Relaxed structures from a DFT study of Nb on C's site in SiC (P63mc); 4H polytype, quasi-cubic (k) C site, Nb relaxed off the site

They can include metastable forms, forms that only their symmetry keeps from distorting, and reference structures, such as a clean host or a free molecule. Many lattices were held, and may come from another functional.

A supercell with the defect (35 C, 1 Nb and 36 Si atoms, charge +2, net moment 1 μB), relaxed in r2SCAN:
72
Lattice="9.228 0 0 4.614 7.9917 0 0 0 10.0714" pbc="T T T"
Si 4.613 2.663 0.018
Si 7.707 2.683 0.022
Si 6.177 5.332 0.021
Si 12.303 5.345 0.017
Si 10.78 7.983 0.016
Nb 0.541 0.312 1.166
C 6.133 0.004 1.887
C 4.575 2.641 1.895
C 10.711 2.595 1.862
C 7.636 2.688 1.908
C 3.069 5.309 1.888
C 6.145 5.267 1.907
C 9.211 5.318 1.874
C 7.604 7.977 1.863
Si 3.048 1.759 2.53
Si 6.114 1.771 2.524
Si 4.59 4.409 2.524
Si 7.68 4.435 2.525
Si 10.747 4.434 2.495
Si 9.214 7.09 2.495
Si 12.378 7.147 2.484
Si 9.107 1.91 2.728
Si 6.206 6.931 2.727
C 3.06 1.766 4.416
C 6.145 1.779 4.417
C 4.613 4.432 4.417
C 7.692 4.441 4.414
C 10.765 4.443 4.382
C 9.231 7.1 4.382
C 12.318 7.112 4.42
C 9.213 1.809 4.552
C 6.173 7.074 4.551
Si 4.606 2.659 5.037
Si 10.781 2.698 5.041
Si 9.233 5.33 5.02
Si 12.301 5.327 5.002
Si 7.727 7.987 5.04
Si 10.765 7.989 5.002
Si 13.836 7.988 5.043
Si 7.652 2.691 5.069
Si 6.157 5.281 5.069
C 4.615 2.664 6.931
C 7.673 2.7 6.935
C 10.779 2.706 6.905
C 6.175 5.295 6.936
C 9.236 5.332 6.909
C 12.29 5.316 6.897
C 7.733 7.981 6.904
C 10.749 7.985 6.897
C 0 0 7.038
Si 1.67 0.963 7.452
Si 7.57 0.963 7.493
Si 4.619 6.074 7.493
Si 4.625 0.895 7.56
Si 6.14 3.544 7.595
Si 3.088 3.558 7.56
Si 9.229 3.569 7.55
Si 7.706 6.207 7.55
Si 10.767 6.216 7.552
Si 0.001 0 8.976
C 1.624 0.936 9.311
C 4.64 0.891 9.448
C 7.689 0.912 9.425
C 3.092 3.574 9.449
C 9.229 3.563 9.436
C 4.633 6.203 9.425
C 7.7 6.21 9.436
C 10.778 6.223 9.442
C 6.154 3.553 9.479
Si 10.771 2.709 10.027
Si 7.731 7.973 10.028
Si 9.238 5.334 10.066

A supercell with the defect (127 C, 1 Nb and 128 Si atoms, charge +2, net moment 1 μB), relaxed in r2SCAN:
256
Lattice="12.304 0 0 6.152 10.6556 0 0 0 20.1428" pbc="T T T"
Si 4.614 2.663 0.002
Si 7.685 2.661 0.008
Si 10.775 2.693 0.014
Si 6.148 5.325 0.008
Si 9.228 5.327 0.008
Si 12.303 5.343 0
Si 15.381 5.339 0.004
Si 7.72 7.984 0.014
Si 10.779 7.983 0
Si 13.846 7.994 0.004
Si 16.913 7.997 0.017
Si 15.383 10.649 0.017
Si 12.315 10.651 0.004
Nb 0.547 0.315 1.159
C 9.224 0.012 1.889
C 4.584 2.646 1.888
C 13.792 2.597 1.852
C 7.664 2.659 1.89
C 10.706 2.716 1.904
C 6.135 5.307 1.89
C 9.213 5.319 1.889
C 12.29 5.326 1.886
C 15.361 5.309 1.886
C 7.705 7.913 1.904
C 4.622 7.983 1.889
C 10.757 7.98 1.886
C 13.844 7.993 1.885
C 9.144 10.646 1.852
C 12.277 10.649 1.887
Si 3.053 1.763 2.537
Si 6.131 1.769 2.526
Si 9.196 1.781 2.533
Si 4.597 4.426 2.525
Si 7.675 4.431 2.529
Si 13.816 4.429 2.515
Si 10.738 4.47 2.536
Si 6.14 7.073 2.533
Si 9.24 7.065 2.536
Si 12.31 7.108 2.525
Si 15.381 7.104 2.525
Si 10.743 9.751 2.515
Si 13.842 9.768 2.525
Si 17 9.816 2.492
Si 12.176 1.92 2.724
Si 7.751 9.584 2.724
C 3.057 1.766 4.423
C 6.143 1.775 4.414
C 9.224 1.782 4.424
C 4.608 4.434 4.414
C 7.685 4.438 4.418
C 10.759 4.446 4.425
C 13.84 4.435 4.406
C 6.154 7.098 4.424
C 9.229 7.095 4.425
C 12.306 7.106 4.413
C 15.384 7.107 4.412
C 10.76 9.769 4.406
C 13.846 9.77 4.413
C 16.934 9.778 4.411
C 12.287 1.814 4.536
C 7.714 9.734 4.536
Si 6.154 -0.001 5.038
Si 9.236 -0.001 5.038
Si 4.607 2.66 5.045
Si 7.68 2.662 5.047
Si 6.145 5.32 5.047
Si 12.301 5.33 5.044
Si 15.38 5.33 5.038
Si 10.766 7.988 5.044
Si 13.845 7.994 5.04
Si 16.921 7.999 5.038
Si 10.732 2.687 5.099
Si 13.847 2.68 5.083
Si 9.219 5.323 5.055
Si 7.692 7.951 5.099
Si 9.244 10.653 5.084
Si 18.45 10.652 5.075
C 9.23 0 6.926
C 4.609 2.661 6.929
C 7.684 2.663 6.931
C 6.148 5.324 6.931
C 9.222 5.324 6.937
C 12.303 5.327 6.927
C 15.378 5.327 6.924
C 4.615 7.993 6.926
C 10.765 7.992 6.927
C 13.842 7.992 6.924
C 12.302 10.654 6.924
C 0 0 6.952
C 3.082 0.002 6.953
C 1.543 2.669 6.953
C 10.751 2.671 6.963
C 7.689 7.975 6.963
Si 1.539 0.888 7.575
Si 4.618 0.888 7.569
Si 7.689 0.885 7.556
Si 10.76 0.886 7.572
Si 6.146 3.548 7.561
Si 3.078 3.555 7.569
Si 9.215 3.552 7.578
Si 12.3 3.555 7.571
Si 4.611 6.216 7.556
Si 7.684 6.203 7.578
Si 10.762 6.214 7.559
Si 13.841 6.216 7.556
Si 6.148 8.875 7.572
Si 9.229 8.874 7.571
Si 12.304 8.878 7.556
Si 15.38 8.879 7.556
C 10.762 6.213 9.449
C 13.84 6.214 9.447
C 12.302 8.878 9.447
C 15.379 8.878 9.45
C 1.537 0.887 9.463
C 4.614 0.887 9.458
C 7.689 0.886 9.45
C 10.763 0.886 9.461
C 6.148 3.549 9.452
C 3.076 3.552 9.458
C 9.221 3.551 9.464
C 12.301 3.552 9.459
C 4.612 6.215 9.45
C 7.686 6.21 9.464
C 6.15 8.877 9.461
C 9.227 8.876 9.459
Si -0.001 -0.001 10.076
Si 4.615 2.664 10.074
Si 7.686 2.662 10.074
Si 10.764 2.664 10.076
Si 13.841 2.665 10.075
Si 3.076 5.33 10.07
Si 6.148 5.325 10.074
Si 9.226 5.326 10.076
Si 12.303 5.33 10.069
Si 7.689 7.989 10.076
Si 10.768 7.989 10.069
Si 13.841 7.991 10.066
Si 16.916 7.991 10.073
Si 9.229 10.654 10.075
Si 12.306 10.654 10.07
Si 15.378 10.653 10.073
C 0.001 0 11.967
C 6.155 0.001 11.957
C 9.23 0 11.965
C 1.538 2.666 11.966
C 4.616 2.665 11.961
C 7.689 2.664 11.961
C 10.768 2.665 11.967
C 3.078 5.33 11.957
C 6.152 5.327 11.961
C 9.229 5.328 11.962
C 12.305 5.331 11.956
C 4.615 7.993 11.964
C 7.692 7.992 11.967
C 10.77 7.99 11.956
C 13.843 7.992 11.955
C 9.229 10.654 11.966
Si 3.081 1.779 12.579
Si 6.154 1.776 12.585
Si 9.227 1.779 12.582
Si 12.305 1.776 12.584
Si 4.615 4.442 12.584
Si 7.691 4.441 12.585
Si 10.769 4.446 12.58
Si 13.844 4.448 12.576
Si 6.154 7.101 12.582
Si 9.235 7.104 12.58
Si 12.308 7.106 12.58
Si 15.379 7.105 12.579
Si 7.691 9.769 12.584
Si 10.774 9.765 12.576
Si 13.843 9.767 12.579
Si 16.921 9.769 12.584
C 3.083 1.781 14.474
C 6.157 1.778 14.481
C 9.23 1.781 14.479
C 12.307 1.777 14.498
C 4.618 4.444 14.481
C 7.694 4.443 14.483
C 10.772 4.451 14.475
C 13.846 4.454 14.467
C 6.157 7.103 14.479
C 9.24 7.105 14.475
C 12.312 7.109 14.477
C 15.381 7.107 14.475
C 7.692 9.771 14.498
C 10.78 9.765 14.468
C 13.845 9.768 14.475
C 16.923 9.771 14.498
Si 0.001 0.001 15.079
Si 3.101 -0.001 15.066
Si 6.158 0.002 15.093
Si 9.217 0.004 15.081
Si 4.621 2.668 15.094
Si 7.689 2.668 15.1
Si 10.761 2.682 15.076
Si 13.854 2.687 15.066
Si 3.08 5.333 15.093
Si 6.155 5.326 15.1
Si 9.231 5.33 15.096
Si 12.309 5.337 15.092
Si 4.612 7.981 15.081
Si 7.702 7.979 15.076
Si 10.776 7.992 15.092
Si 13.845 7.994 15.097
C 13.851 2.705 16.948
C 9.268 10.643 16.948
C 4.619 2.667 16.987
C 7.691 2.666 16.994
C 10.76 2.701 16.966
C 6.155 5.327 16.994
C 9.234 5.331 16.99
C 12.308 5.338 16.984
C 15.381 5.335 16.985
C 7.719 7.968 16.966
C 10.777 7.991 16.984
C 13.849 7.996 16.99
C 16.904 7.973 16.974
C 12.311 10.653 16.985
C 15.357 10.653 16.974
C 0 0 17.093
Si 1.669 0.964 17.504
Si 4.64 0.893 17.61
Si 7.673 0.893 17.626
Si 10.644 0.972 17.551
Si 3.093 3.572 17.61
Si 6.153 3.552 17.626
Si 9.213 3.569 17.626
Si 12.305 3.573 17.605
Si 4.611 6.198 17.626
Si 7.698 6.194 17.626
Si 10.769 6.218 17.621
Si 13.845 6.221 17.622
Si 6.164 8.732 17.551
Si 9.247 8.869 17.605
Si 12.31 8.879 17.622
Si 15.376 8.877 17.625
Si 0 -0.001 19.042
C 1.623 0.936 19.364
C 4.632 0.888 19.506
C 7.7 0.885 19.518
C 10.762 0.914 19.49
C 6.149 3.55 19.519
C 9.228 3.549 19.521
C 3.085 3.566 19.506
C 12.301 3.565 19.499
C 4.616 6.225 19.518
C 7.688 6.216 19.521
C 10.763 6.213 19.515
C 13.843 6.22 19.516
C 6.173 8.861 19.489
C 9.238 8.87 19.499
C 12.309 8.878 19.516
C 15.391 8.885 19.516
Si 13.846 2.709 20.09
Si 9.269 10.636 20.09

A supercell with the defect (35 C, 1 Nb and 36 Si atoms, charge +2, net moment 1 μB), relaxed in HSE06 with r2SCAN's correction to the forces for the k-mesh:
72
Lattice="9.2062 0 0 4.6031 7.9728 0 0 0 10.0483" pbc="T T T"
Si 4.599 2.655 0.02
Si 7.687 2.675 0.025
Si 6.16 5.32 0.025
Si 12.272 5.332 0.02
Si 10.754 7.962 0.019
Nb 0.54 0.312 1.16
C 6.118 0.002 1.885
C 4.562 2.633 1.893
C 10.68 2.582 1.859
C 7.618 2.679 1.907
C 3.06 5.297 1.887
C 6.129 5.256 1.906
C 9.188 5.304 1.871
C 7.578 7.956 1.859
Si 3.04 1.755 2.525
Si 6.101 1.768 2.52
Si 4.581 4.4 2.52
Si 7.663 4.425 2.521
Si 10.722 4.422 2.489
Si 9.191 7.075 2.489
Si 12.354 7.133 2.479
Si 9.086 1.901 2.727
Si 6.187 6.918 2.726
C 3.058 1.768 4.407
C 6.137 1.781 4.409
C 4.609 4.428 4.408
C 7.681 4.437 4.405
C 10.745 4.438 4.372
C 9.215 7.089 4.372
C 12.296 7.102 4.41
C 9.197 1.81 4.547
C 6.163 7.064 4.547
Si 6.139 0.001 4.99
Si 9.202 0 5.037
Si 4.598 2.656 5.027
Si 10.759 2.696 5.03
Si 9.214 5.321 5.009
Si 12.275 5.319 4.99
Si 7.713 7.971 5.029
Si 7.636 2.689 5.059
Si 6.145 5.271 5.059
C 4.605 2.658 6.917
C 7.656 2.695 6.922
C 10.754 2.702 6.891
C 6.162 5.282 6.923
C 9.216 5.32 6.895
C 12.261 5.304 6.882
C 7.717 7.962 6.89
C 10.724 7.965 6.882
C 0.001 0 7.024
Si 1.666 0.96 7.433
Si 4.613 0.891 7.545
Si 7.549 0.96 7.477
Si 3.079 3.548 7.545
Si 9.205 3.559 7.535
Si 4.606 6.057 7.477
Si 7.686 6.191 7.535
Si 10.739 6.199 7.536
Si 6.123 3.534 7.582
Si 0.002 0.001 8.951
C 1.612 0.928 9.29
C 4.625 0.884 9.429
C 7.671 0.903 9.409
C 3.079 3.562 9.43
C 9.201 3.55 9.416
C 4.618 6.19 9.409
C 7.677 6.191 9.416
C 10.748 6.204 9.422
C 6.134 3.54 9.461
Si 10.743 2.7 10.006
Si 9.214 5.319 10.044
Si 7.71 7.953 10.006

A supercell with the defect (35 C, 1 Nb and 36 Si atoms, charge +2, net moment 1 μB), relaxed in PBEsol with r2SCAN's correction to the forces for the k-mesh:
72
Lattice="9.2371 0 0 4.6185 7.9995 0 0 0 10.0796" pbc="T T T"
Si 4.614 2.664 0.021
Si 7.715 2.683 0.028
Si 6.181 5.339 0.027
Si 12.313 5.351 0.022
Si 10.791 7.989 0.021
Nb 0.554 0.321 1.154
C 6.138 0.001 1.893
C 4.573 2.64 1.9
C 10.711 2.584 1.863
C 7.639 2.688 1.914
C 3.069 5.316 1.894
C 6.147 5.27 1.912
C 9.218 5.322 1.876
C 7.596 7.982 1.864
Si 3.047 1.759 2.533
Si 6.118 1.773 2.528
Si 4.593 4.413 2.528
Si 7.69 4.441 2.531
Si 10.756 4.435 2.496
Si 9.219 7.099 2.496
Si 12.405 7.163 2.478
Si 9.111 1.904 2.737
Si 6.202 6.939 2.735
C 3.068 1.774 4.421
C 6.157 1.787 4.422
C 4.624 4.443 4.422
C 7.707 4.453 4.419
C 10.782 4.454 4.384
C 9.247 7.113 4.384
C 12.339 7.127 4.418
C 9.228 1.816 4.565
C 6.184 7.088 4.563
Si 6.162 0.001 5.003
Si 4.613 2.665 5.043
Si 10.795 2.707 5.045
Si 9.246 5.34 5.024
Si 12.317 5.338 5.003
Si 7.74 7.998 5.044
Si 9.233 0 5.054
Si 7.661 2.699 5.075
Si 6.166 5.289 5.075
C 4.62 2.667 6.939
C 7.681 2.705 6.945
C 10.79 2.713 6.912
C 6.184 5.298 6.945
C 9.248 5.338 6.916
C 12.301 5.322 6.902
C 7.745 7.986 6.911
C 10.76 7.991 6.903
C 0.001 -0.001 7.043
Si 1.672 0.963 7.453
Si 7.576 0.962 7.5
Si 4.622 6.077 7.499
Si 4.629 0.894 7.57
Si 6.142 3.545 7.609
Si 3.09 3.56 7.57
Si 9.236 3.572 7.559
Si 7.713 6.211 7.559
Si 10.776 6.22 7.561
Si 0.003 0 8.979
C 1.623 0.934 9.318
C 7.698 0.906 9.445
C 9.232 3.564 9.445
C 4.634 6.21 9.444
C 7.703 6.21 9.445
C 4.642 0.887 9.46
C 3.09 3.575 9.46
C 6.155 3.552 9.494
C 10.784 6.225 9.452
Si 10.778 2.708 10.036
Si 7.735 7.979 10.037
Si 9.245 5.338 10.075
